Relaxed surfaces of Sb3Te2 (R-3m)

Miller indices refer to the conventional cell with roughly a = 4.3 Å, c = 28.8 Å. A slab's termination, or an adsorbate's site, needn't be the most stable one. Unless it was free, the lattice is the bulk crystal's, which may come from another functional.

A (0001) slab (6 Sb and 4 Te atoms), relaxed in r2SCAN+rVV10 with the first 4 atoms held:
10
Lattice="4.2222 0 0 -2.1111 3.6565 0 0 0 32.0936" pbc="T T F"
Sb 0 0 12.992
Te 2.111 1.219 14.837
Sb 0 2.438 17.256
Sb 0 0 18.844
Sb 0 0 7.127
Sb 2.111 1.219 8.693
Te 0 2.438 11.156
Te 2.111 1.219 21.22
Sb 0 2.438 23.093
Te 0 0 24.861

A (0 1 -1 11) slab (18 Sb and 12 Te atoms), relaxed in r2SCAN+rVV10 with the first 10 atoms held:
30
Lattice="4.2222 0 0 2.1111 16.7956 0 0 0 26.7695" pbc="T T F"
Te 4.222 5.238 11.545
Sb 4.222 14.755 12.017
Sb 2.111 7.322 12.284
Sb 2.111 16.684 12.55
Te 4.222 9.406 13.022
Te 2.111 2.319 13.747
Sb 2.111 11.836 14.219
Sb 4.222 4.403 14.486
Sb 4.222 13.766 14.753
Te 2.111 6.488 15.225
Te 4.221 11.015 7.267
Sb 2.111 3.74 7.877
Sb 2.11 13.06 8.093
Sb 4.223 5.552 8.608
Te 4.222 15.115 9.068
Te 2.111 8.088 9.382
Sb 4.221 0.854 9.87
Sb 4.222 10.122 10.019
Sb 2.112 2.714 10.548
Te 2.111 12.199 10.771
Te 2.112 16.322 15.998
Sb 4.222 9.011 16.221
Sb 2.111 1.603 16.751
Sb 2.112 10.871 16.9
Te 4.222 3.638 17.387
Te 4.222 13.406 17.701
Sb 2.111 6.174 18.162
Sb 2.112 15.461 18.677
Sb 4.222 7.985 18.892
Te 2.112 0.711 19.502

A (01-18) slab (18 Sb and 12 Te atoms), relaxed in r2SCAN+rVV10 with the first 12 atoms held:
30
Lattice="4.2222 0 0 0 14.0505 0 0 0 29.2748" pbc="T T F"
Te 2.111 9.975 11.604
Sb 0 12.563 12.405
Sb 2.111 0.502 12.63
Te 0 3.089 13.431
Sb 2.111 5.264 13.834
Te 0 7.438 14.237
Sb 2.111 10.026 15.038
Sb 0 12.015 15.262
Te 2.111 0.552 16.064
Sb 0 2.726 16.467
Te 2.111 4.9 16.869
Sb 0 7.488 17.671
Sb 0 3.675 7.363
Sb 2.111 5.62 7.745
Te 0 8.307 8.219
Sb 2.111 10.576 8.801
Te 0 12.64 8.918
Sb 2.111 0.995 9.811
Sb 0 2.964 10.114
Te 2.111 5.569 10.665
Sb 0 7.804 11.075
Sb 2.111 9.458 17.973
Te 0 12.016 18.643
Sb 2.111 0.16 19.113
Te 0 2.271 19.535
Sb 2.111 4.796 19.798
Sb 0 6.712 20.431
Te 2.111 9.309 21.072
Sb 0 11.498 21.461
Te 2.111 13.622 22.008
